Relaxed structures: C2/m Nb6C5(11-1) on Fm-3m TiN(100)

3 cells of Nb6C5(11-1) on 11 of TiN(100), with [3-12] along [01-2]; the film is strained by +1.4% and −1.9% in the plane and +0.3% along its normal. The learned potential PET-MAD placed the film on the substrate, for up to three pairs of terminations. DFT then relaxed up to 6 Å on each side of the interface, with the rest of the substrate held and the rest of the film rigid, and the same atoms of each slab alone.

The interface (45 C, 66 N, 54 Nb and 66 Ti atoms), relaxed in r2SCAN+rVV10:
231
Lattice="2.9929 8.9787 0 -8.9787 5.9858 0 0 0 38.4" pbc="T T F"
N -2.991 2.993 7.178
N 0.001 2.993 7.178
N -8.977 5.985 7.178
N -5.984 5.985 7.178
N -2.991 5.985 7.178
N 0.001 5.985 7.178
N -5.984 8.978 7.178
N -2.991 8.978 7.178
N 0.001 8.978 7.178
N -5.984 11.971 7.178
N -2.991 11.971 7.178
Ti -1.496 1.494 7.36
Ti -4.489 4.487 7.36
Ti -1.496 4.487 7.36
Ti 1.497 4.487 7.36
Ti -7.482 7.48 7.36
Ti -4.489 7.48 7.36
Ti -1.496 7.48 7.36
Ti 1.497 7.48 7.36
Ti -4.489 10.473 7.36
Ti -1.496 10.473 7.36
Ti -4.489 13.466 7.36
N -1.497 1.495 9.341
N -4.49 4.488 9.341
N -1.497 4.488 9.341
N 1.496 4.488 9.341
N -7.482 7.481 9.341
N -4.49 7.481 9.341
N -1.497 7.481 9.341
N 1.496 7.481 9.341
N -4.49 10.473 9.341
N -1.497 10.473 9.341
N -4.49 13.466 9.341
Ti -2.995 2.991 9.361
Ti -0.002 2.991 9.361
Ti -5.988 5.984 9.361
Ti -2.995 5.984 9.361
Ti -0.002 5.984 9.361
Ti -5.988 8.977 9.361
Ti -2.995 8.977 9.361
Ti -0.002 8.977 9.361
Ti 2.991 8.977 9.361
Ti -5.988 11.97 9.361
Ti -2.995 11.97 9.361
Ti -1.499 1.496 11.441
Ti -4.492 4.489 11.441
Ti -1.499 4.489 11.441
Ti 1.494 4.489 11.441
Ti -7.485 7.482 11.441
Ti -4.492 7.482 11.441
Ti -1.499 7.482 11.441
Ti 1.494 7.482 11.441
Ti -4.492 10.475 11.441
Ti -1.499 10.475 11.441
Ti -4.492 13.468 11.441
N -2.993 2.992 11.471
N 0 2.992 11.471
N -5.986 5.984 11.471
N -2.993 5.984 11.471
N -0.001 5.984 11.471
N -5.986 8.977 11.471
N -2.993 8.977 11.471
N 0 8.977 11.471
N 2.992 8.977 11.471
N -5.986 11.97 11.471
N -2.993 11.97 11.471
N -1.503 1.497 13.528
N -7.487 7.48 13.549
N -1.505 7.48 13.547
N 1.492 7.483 13.549
N -7.481 10.476 13.531
N -4.486 13.467 13.549
Ti -2.996 2.989 13.584
Ti -0.004 2.993 13.573
N -4.49 4.491 13.562
N -1.497 4.491 13.56
Ti -5.986 5.984 13.594
Ti -2.996 5.985 13.584
Ti 0.007 5.986 13.577
N -4.493 7.48 13.562
Ti -5.987 8.986 13.592
Ti -3.003 8.983 13.583
Ti -0.018 8.984 13.583
Ti 2.98 8.974 13.577
N -4.487 10.478 13.552
N -1.502 10.474 13.558
Ti -5.975 11.972 13.58
Ti -2.986 11.967 13.595
Ti -1.504 1.492 15.615
N -0.007 5.987 15.649
N 2.988 8.977 15.641
Ti -7.477 10.482 15.618
N -2.995 3.003 15.667
N -0.001 2.994 15.697
Ti -4.474 4.499 15.702
Ti -1.495 4.513 15.703
N -5.994 5.984 15.709
N -2.994 5.982 15.728
Ti -7.489 7.458 15.682
Ti -4.505 7.457 15.693
Ti -1.512 7.458 15.668
Ti 1.483 7.483 15.675
N -5.982 8.971 15.65
N -3.005 8.977 15.68
N -0.027 8.973 15.7
Ti -4.468 10.481 15.681
Ti -1.513 10.477 15.704
N -5.975 11.983 15.703
N -2.99 11.982 15.693
Ti -4.488 13.495 15.675
Ti 0.099 5.97 17.649
Ti -6.075 9.047 17.609
Ti 2.851 8.979 17.634
N -1.512 1.488 17.701
Ti -2.851 2.944 17.656
N -1.519 7.486 17.735
Ti -3.033 8.851 17.723
N -7.454 10.469 17.735
Ti -2.971 12.082 17.739
Ti 0.028 2.974 17.763
Ti -5.97 6 17.784
Ti -3.048 5.966 17.85
N -7.549 7.425 17.826
N 1.479 7.473 17.842
Ti -0.109 9.027 17.76
N -4.442 10.501 17.829
Ti -5.91 11.944 17.767
N -4.491 13.484 17.812
N -4.443 4.46 17.859
N -1.423 4.537 17.868
N -4.563 7.511 17.94
N -1.562 10.468 17.928
Nb -1.126 5.369 19.999
Nb -7.92 6.497 19.985
Nb 1.41 7.469 20.016
Nb -3.087 10.409 19.959
Nb -3.776 3.573 20.067
Nb -5.352 8.28 20.111
C -2.808 12.478 20.417
C -3.185 5.545 20.457
C -0.628 7.427 20.539
C -7.529 8.457 20.524
C 1.882 9.473 20.473
C -5.119 10.377 20.596
Nb -7.216 10.518 21.104
Nb -0.257 9.559 21.197
Nb -0.715 2.483 21.305
Nb -5.311 5.533 21.279
Nb -4.769 12.433 21.344
Nb -2.653 7.495 21.362
C -2.906 2.645 21.864
C -0.393 4.626 21.903
C -7.42 5.626 21.946
C 2.08 6.61 21.904
C -2.371 9.641 21.907
C -4.864 7.608 21.969
Nb -2.471 4.695 22.548
Nb 0.011 6.609 22.584
Nb -6.996 7.628 22.611
Nb 2.525 8.693 22.562
Nb -4.432 9.672 22.604
Nb -2.023 11.625 22.593
C -0.173 1.827 23.247
C -2.155 6.809 23.278
C -4.176 11.789 23.26
Nb -2.326 1.992 23.941
Nb 0.126 3.909 23.994
Nb -6.868 4.904 24.001
Nb -4.316 6.968 23.972
Nb -1.855 8.908 24.013
Nb -6.325 11.956 23.964
C -1.93 3.972 24.599
C 0.561 5.982 24.621
C -6.427 6.982 24.632
C -3.91 8.958 24.636
C -1.436 10.982 24.614
C -5.928 13.95 24.613
Nb -1.598 6.104 25.186
Nb -8.581 7.102 25.186
Nb -3.593 11.092 25.186
Nb -4.038 4.039 25.4
Nb 0.95 8.029 25.4
Nb -6.034 9.027 25.4
C -1.701 1.18 25.973
C 0.795 3.159 25.969
C -6.189 4.156 25.969
C -3.697 6.168 25.973
C -1.201 8.147 25.969
C -5.692 11.156 25.973
Nb -1.317 3.169 26.648
Nb 1.222 5.236 26.593
Nb -5.762 6.234 26.593
Nb -3.312 8.157 26.648
Nb -0.774 10.224 26.593
Nb -5.307 13.145 26.648
C -3.466 3.34 27.331
C 1.522 7.331 27.331
C -5.461 8.329 27.331
Nb -0.637 7.508 27.944
Nb -7.62 8.506 27.944
Nb -2.632 12.496 27.944
Nb -3.182 5.45 28.015
Nb 1.806 9.441 28.015
Nb -5.178 10.438 28.015
C -0.738 2.525 28.698
C -5.243 5.499 28.694
C -2.733 7.513 28.698
C -0.255 9.49 28.694
C -7.238 10.488 28.694
C -4.728 12.501 28.698
Nb -2.931 2.693 29.229
Nb 2.057 6.684 29.229
Nb -4.926 7.681 29.229
Nb -0.38 4.559 29.556
Nb -7.363 5.556 29.556
Nb -2.375 9.547 29.556
C -0.001 6.696 30.035
C -6.984 7.693 30.035
C -1.996 11.684 30.035
C -2.539 4.677 30.123
C 2.449 8.668 30.123
C -4.534 9.665 30.123
Nb -0.042 1.791 30.52
Nb -2.038 6.779 30.52
Nb -4.033 11.767 30.52
Nb -4.697 4.687 30.567
Nb 0.291 8.678 30.567
Nb -6.692 9.675 30.567
C 0.329 3.709 31.261
C -6.655 4.707 31.261
C -1.667 8.698 31.261

The strained slab of C2/m Nb6C5(11-1) alone (45 C and 54 Nb atoms), relaxed in r2SCAN+rVV10:
99
Lattice="2.9929 8.9787 0 -8.9787 5.9858 0 0 0 25.6" pbc="T T F"
Nb -1.065 5.413 7.202
Nb -8.049 6.411 7.202
Nb -3.06 10.401 7.202
Nb -3.569 3.417 7.26
Nb 1.42 7.408 7.26
Nb -5.564 8.405 7.26
C -3.147 5.456 7.601
C -0.663 7.441 7.579
C -7.646 8.439 7.579
C 1.841 9.446 7.6
C -5.142 10.444 7.601
C -2.658 12.43 7.579
Nb -5.273 5.528 8.332
Nb -0.285 9.519 8.332
Nb -7.268 10.516 8.332
Nb -0.731 2.485 8.465
Nb -2.726 7.473 8.465
Nb -4.722 12.461 8.465
C -2.907 2.63 9.043
C 2.082 6.62 9.043
C -4.902 7.618 9.043
C -0.435 4.643 9.057
C -7.419 5.641 9.057
C -2.431 9.631 9.057
Nb -2.502 4.702 9.719
Nb -0.041 6.648 9.737
Nb -7.024 7.645 9.737
Nb 2.486 8.693 9.719
Nb -4.497 9.69 9.719
Nb -2.036 11.636 9.737
C -0.202 1.829 10.393
C -2.197 6.818 10.393
C -4.192 11.806 10.393
Nb -2.359 2.002 11.079
Nb 0.097 3.929 11.124
Nb -6.887 4.926 11.124
Nb -4.355 6.99 11.079
Nb -1.898 8.917 11.124
Nb -6.35 11.978 11.079
C -1.956 3.988 11.751
C 0.528 5.998 11.752
C -6.455 6.996 11.752
C -3.952 8.976 11.751
C -1.467 10.986 11.752
C -5.947 13.965 11.751
Nb 0.364 1.132 12.316
Nb -1.631 6.12 12.316
Nb -3.626 11.108 12.316
Nb -4.072 4.055 12.53
Nb 0.917 8.046 12.53
Nb -6.067 9.043 12.53
C -1.734 1.196 13.103
C 0.762 3.175 13.099
C -6.222 4.173 13.099
C -3.73 6.184 13.103
C -1.234 8.163 13.099
C -5.725 11.173 13.103
Nb 1.189 5.252 13.723
Nb -5.795 6.25 13.723
Nb -0.807 10.241 13.723
Nb -1.35 3.185 13.778
Nb -3.345 8.173 13.778
Nb -5.34 13.162 13.778
C -3.499 3.357 14.461
C 1.489 7.347 14.461
C -5.494 8.345 14.461
Nb -3.215 5.467 15.146
Nb -0.67 7.525 15.074
Nb -7.653 8.522 15.074
Nb 1.773 9.457 15.146
Nb -5.211 10.455 15.146
Nb -2.665 12.513 15.074
C -0.771 2.541 15.828
C -5.276 5.516 15.824
C -2.766 7.529 15.828
C -0.288 9.506 15.824
C -7.272 10.504 15.824
C -4.761 12.518 15.828
Nb -2.964 2.709 16.359
Nb 2.024 6.7 16.359
Nb -4.959 7.697 16.359
Nb -0.413 4.575 16.686
Nb -7.396 5.573 16.686
Nb -2.408 9.563 16.686
C -0.034 6.712 17.165
C -7.017 7.71 17.165
C -2.029 11.7 17.165
C -2.572 4.694 17.253
C 2.416 8.684 17.253
C -4.567 9.682 17.253
Nb -0.075 1.807 17.65
Nb -4.73 4.703 17.698
Nb -2.071 6.796 17.65
Nb 0.258 8.694 17.698
Nb -6.726 9.692 17.698
Nb -4.066 11.784 17.65
C 0.296 3.726 18.39
C -6.688 4.724 18.39
C -1.7 8.714 18.39

The interface (45 C, 66 N, 54 Nb and 66 Ti atoms), relaxed in r2SCAN+rVV10:
231
Lattice="2.9929 8.9787 0 -8.9787 5.9858 0 0 0 38.4" pbc="T T F"
N -2.991 2.993 7.434
N 0.001 2.993 7.434
N -8.977 5.985 7.434
N -5.984 5.985 7.434
N -2.991 5.985 7.434
N 0.001 5.985 7.434
N -5.984 8.978 7.434
N -2.991 8.978 7.434
N 0.001 8.978 7.434
N -5.984 11.971 7.434
N -2.991 11.971 7.434
Ti -1.496 1.494 7.616
Ti -4.489 4.487 7.616
Ti -1.496 4.487 7.616
Ti 1.497 4.487 7.616
Ti -7.482 7.48 7.616
Ti -4.489 7.48 7.616
Ti -1.496 7.48 7.616
Ti 1.497 7.48 7.616
Ti -4.489 10.473 7.616
Ti -1.496 10.473 7.616
Ti -4.489 13.466 7.616
N -1.497 1.495 9.597
Ti -2.995 2.991 9.617
Ti -0.002 2.991 9.617
N -4.49 4.488 9.597
N -1.497 4.488 9.597
N 1.496 4.488 9.597
Ti -5.988 5.984 9.617
Ti -2.995 5.984 9.617
Ti -0.002 5.984 9.617
N -7.482 7.481 9.597
N -4.49 7.481 9.597
N -1.497 7.481 9.597
N 1.496 7.481 9.597
Ti -5.988 8.977 9.617
Ti -2.995 8.977 9.617
Ti -0.002 8.977 9.617
Ti 2.991 8.977 9.617
N -4.49 10.473 9.597
N -1.497 10.473 9.597
Ti -5.988 11.97 9.617
Ti -2.995 11.97 9.617
N -4.49 13.466 9.597
Ti -1.499 1.496 11.697
N -2.993 2.992 11.727
N 0 2.992 11.727
Ti -4.492 4.489 11.697
Ti -1.499 4.489 11.697
Ti 1.494 4.489 11.697
N -5.986 5.984 11.727
N -2.993 5.984 11.727
N -0.001 5.984 11.727
Ti -7.485 7.482 11.697
Ti -4.492 7.482 11.697
Ti -1.499 7.482 11.697
Ti 1.494 7.482 11.697
N -5.986 8.977 11.727
N -2.993 8.977 11.727
N 0 8.977 11.727
N 2.992 8.977 11.727
Ti -4.492 10.475 11.697
Ti -1.499 10.475 11.697
N -5.986 11.97 11.727
N -2.993 11.97 11.727
Ti -4.492 13.468 11.697
N -1.499 1.497 13.796
Ti -3.004 3.002 13.839
Ti 0.006 2.997 13.824
N -4.495 4.49 13.81
N -1.502 4.492 13.786
Ti -8.968 5.982 13.806
Ti -5.991 5.981 13.848
Ti -2.997 5.985 13.822
Ti -0.013 5.987 13.841
N -7.484 7.482 13.793
N -4.491 7.483 13.807
N -1.496 7.483 13.812
N 1.498 7.483 13.791
Ti -5.984 8.972 13.839
Ti 0.005 8.973 13.834
N -7.48 10.476 13.814
N -4.491 10.472 13.844
N -1.498 10.477 13.814
Ti -5.992 11.975 13.838
N -4.493 13.464 13.822
Ti -2.988 8.977 13.863
Ti -3.002 11.972 13.857
Ti -1.47 1.513 15.897
N 0.008 3.006 15.904
Ti -4.519 4.482 15.929
Ti -1.516 4.488 15.883
N -6.003 5.974 15.933
N -3.003 5.987 15.909
N -0.011 5.991 15.949
Ti -7.511 7.469 15.891
Ti -4.489 7.48 15.934
Ti 1.507 7.516 15.884
N 0.003 8.986 15.929
Ti -1.47 10.478 15.948
N -5.989 11.965 15.945
N -2.993 3.002 15.961
N -8.976 5.985 15.967
Ti -1.505 7.498 15.951
N -5.993 8.97 15.97
N -2.983 8.973 15.974
Ti -7.461 10.489 15.952
Ti -4.482 10.464 15.975
N -3.004 11.965 15.992
Ti -4.53 13.433 15.953
N -1.466 1.645 17.926
Ti 0.041 3.039 17.904
N -1.47 4.493 17.939
Ti -6.096 5.998 17.92
N 1.492 7.428 17.93
Ti -2.971 3.012 18
Ti -3.054 5.936 18.03
Ti -0.085 6.01 17.972
N -7.485 7.466 18.01
N -4.512 7.481 18.027
Ti -5.983 8.867 18.037
Ti -2.888 8.958 17.991
Ti 0.171 8.973 17.98
Ti -6.101 12.016 17.979
N -4.573 4.494 18.088
N 1.466 4.505 18.108
N -4.477 10.41 18.105
N -1.439 10.475 18.122
Ti -2.881 12.001 18.059
N -1.51 7.47 18.15
N -4.55 13.398 18.151
Ti -0.033 0.024 18.266
C -4.969 10.504 19.423
C 1.643 9.222 19.838
C -2.964 5.44 19.979
Nb -7.223 10.491 20.33
Nb -0.848 2.36 20.546
Nb -5.013 5.394 20.485
Nb -4.738 12.565 20.466
Nb -2.694 7.407 20.587
Nb -0.285 9.513 20.634
C -7.254 5.584 20.924
C -2.865 2.522 21.015
C -0.314 4.495 20.953
C 2.148 6.472 20.972
C -2.382 9.521 20.954
C -4.751 7.45 21.086
Nb -4.484 9.639 21.437
Nb 2.494 8.573 21.595
Nb -2.395 4.596 21.698
Nb 0.111 6.483 21.835
Nb -6.842 7.492 21.782
Nb -1.952 11.52 21.836
C -6.567 9.664 22.314
C -4.101 11.643 22.342
C -0.08 1.652 22.372
C -4.571 4.679 22.416
C -2.062 6.673 22.434
C 0.4 8.65 22.458
Nb 0.385 3.708 23.001
Nb -6.626 4.737 23.019
Nb -6.173 11.621 23.036
Nb -2.203 1.683 23.114
Nb -4.183 6.666 23.126
Nb -1.673 8.73 23.089
C 0.655 5.833 23.738
C -6.337 6.845 23.715
C -1.367 10.845 23.756
Nb -8.493 7.025 24.421
Nb -3.524 11.017 24.425
Nb -4.061 3.957 24.486
Nb -1.51 6.021 24.452
Nb 0.927 7.947 24.487
Nb -6.05 8.947 24.468
C 0.883 3.016 25.082
C -3.611 6.018 25.132
C -1.118 8.005 25.108
C 1.377 10.007 25.113
C -5.617 11.01 25.087
C -3.124 12.993 25.088
Nb 1.213 5.141 25.669
Nb -5.77 6.139 25.669
Nb -0.782 10.13 25.669
Nb -1.227 3.076 25.882
Nb -3.223 8.064 25.882
Nb -5.218 13.053 25.882
C -3.39 3.203 26.442
C -0.904 5.215 26.449
C -7.887 6.213 26.449
C 1.599 7.193 26.442
C -5.385 8.191 26.442
C -2.899 10.203 26.449
Nb -2.977 5.274 27.093
Nb -0.506 7.223 27.134
Nb -7.49 8.22 27.134
Nb 2.011 9.264 27.093
Nb -4.973 10.262 27.093
Nb -2.502 12.211 27.134
C -0.667 2.389 27.811
C -2.663 7.377 27.811
C -4.658 12.365 27.811
Nb -2.827 2.553 28.444
Nb 2.161 6.543 28.444
Nb -4.822 7.541 28.444
Nb -0.353 4.498 28.461
Nb -7.337 5.495 28.461
Nb -2.349 9.486 28.461
C -2.439 4.555 29.158
C 0.056 6.58 29.155
C -6.928 7.577 29.155
C 2.549 8.546 29.158
C -4.434 9.543 29.158
C -1.939 11.568 29.155
Nb -0.13 1.726 29.728
Nb -2.125 6.714 29.728
Nb -4.121 11.702 29.728
Nb -4.585 4.685 29.804
Nb 0.403 8.675 29.804
Nb -6.58 9.673 29.804
C -2.197 1.733 30.587
C 0.313 3.745 30.578
C -6.67 4.742 30.578
C -4.192 6.721 30.587
C -1.682 8.733 30.578
C -6.187 11.709 30.587
Nb 0.702 5.79 30.948
Nb -6.281 6.788 30.948
Nb -1.293 10.778 30.948
Nb -1.794 3.784 30.991
Nb -3.789 8.772 30.991
Nb -5.785 13.76 30.991

The strained slab of C2/m Nb6C5(11-1) alone (45 C and 54 Nb atoms), relaxed in r2SCAN+rVV10:
99
Lattice="2.9929 8.9787 0 -8.9787 5.9858 0 0 0 25.6" pbc="T T F"
C -3.205 5.514 7.209
C 1.783 9.504 7.209
C -5.201 10.502 7.209
Nb -0.8 2.437 7.949
Nb -5.154 5.502 7.902
Nb -2.795 7.425 7.949
Nb -0.166 9.493 7.902
Nb -7.149 10.49 7.902
Nb -4.791 12.413 7.949
C -0.32 4.535 8.328
C -7.303 5.532 8.328
C -2.315 9.523 8.328
C -2.83 2.486 8.464
C 2.159 6.477 8.464
C -4.825 7.475 8.464
Nb -2.486 4.657 8.916
Nb 2.502 8.647 8.916
Nb -4.481 9.645 8.916
Nb 0.067 6.506 9.231
Nb -6.917 7.503 9.231
Nb -1.929 11.494 9.231
C -0.116 1.68 9.779
C -4.594 4.687 9.779
C -2.111 6.668 9.779
C 0.394 8.678 9.779
C -6.589 9.675 9.779
C -4.106 11.657 9.779
Nb -2.219 1.688 10.503
Nb 0.329 3.74 10.46
Nb -6.654 4.738 10.46
Nb -4.214 6.676 10.503
Nb -1.666 8.729 10.46
Nb -6.209 11.664 10.503
C 0.613 5.854 11.134
C -6.37 6.852 11.134
C -1.382 10.842 11.134
Nb -1.544 6.032 11.826
Nb -8.527 7.03 11.826
Nb -3.539 11.021 11.826
Nb -4.079 3.967 11.877
Nb 0.91 7.958 11.877
Nb -6.074 8.956 11.877
C 0.861 3.015 12.498
C -3.634 6.023 12.518
C -1.134 8.004 12.498
C 1.354 10.013 12.518
C -5.629 11.011 12.518
C -3.129 12.992 12.498
Nb 1.195 5.147 13.069
Nb -5.789 6.144 13.069
Nb -0.801 10.135 13.069
Nb -1.246 3.081 13.283
Nb -3.241 8.07 13.283
Nb -5.236 13.058 13.283
C -3.408 3.208 13.842
C -0.922 5.22 13.849
C -7.906 6.218 13.849
C 1.58 7.198 13.842
C -5.404 8.196 13.842
C -2.918 10.208 13.849
Nb -2.996 5.279 14.493
Nb -0.525 7.228 14.535
Nb -7.508 8.225 14.535
Nb 1.992 9.27 14.493
Nb -4.991 10.267 14.493
Nb -2.52 12.216 14.535
C -0.686 2.394 15.211
C -2.681 7.382 15.211
C -4.676 12.371 15.211
Nb -2.845 2.558 15.844
Nb 2.143 6.548 15.844
Nb -4.841 7.546 15.844
Nb -0.372 4.503 15.861
Nb -7.356 5.501 15.861
Nb -2.367 9.491 15.861
C -2.458 4.561 16.558
C 0.037 6.585 16.555
C -6.946 7.582 16.555
C 2.531 8.551 16.558
C -4.453 9.549 16.558
C -1.958 11.573 16.555
Nb -0.149 1.731 17.128
Nb -2.144 6.719 17.128
Nb -4.139 11.708 17.128
Nb -4.604 4.69 17.204
Nb 0.384 8.681 17.204
Nb -6.599 9.678 17.204
C -2.215 1.738 17.987
C 0.294 3.75 17.978
C -6.689 4.747 17.978
C -4.21 6.726 17.987
C -1.701 8.738 17.978
C -6.206 11.715 17.987
Nb 0.683 5.796 18.348
Nb -6.3 6.793 18.348
Nb -1.312 10.784 18.348
Nb -1.813 3.789 18.391
Nb -3.808 8.777 18.391
Nb -5.803 13.765 18.391
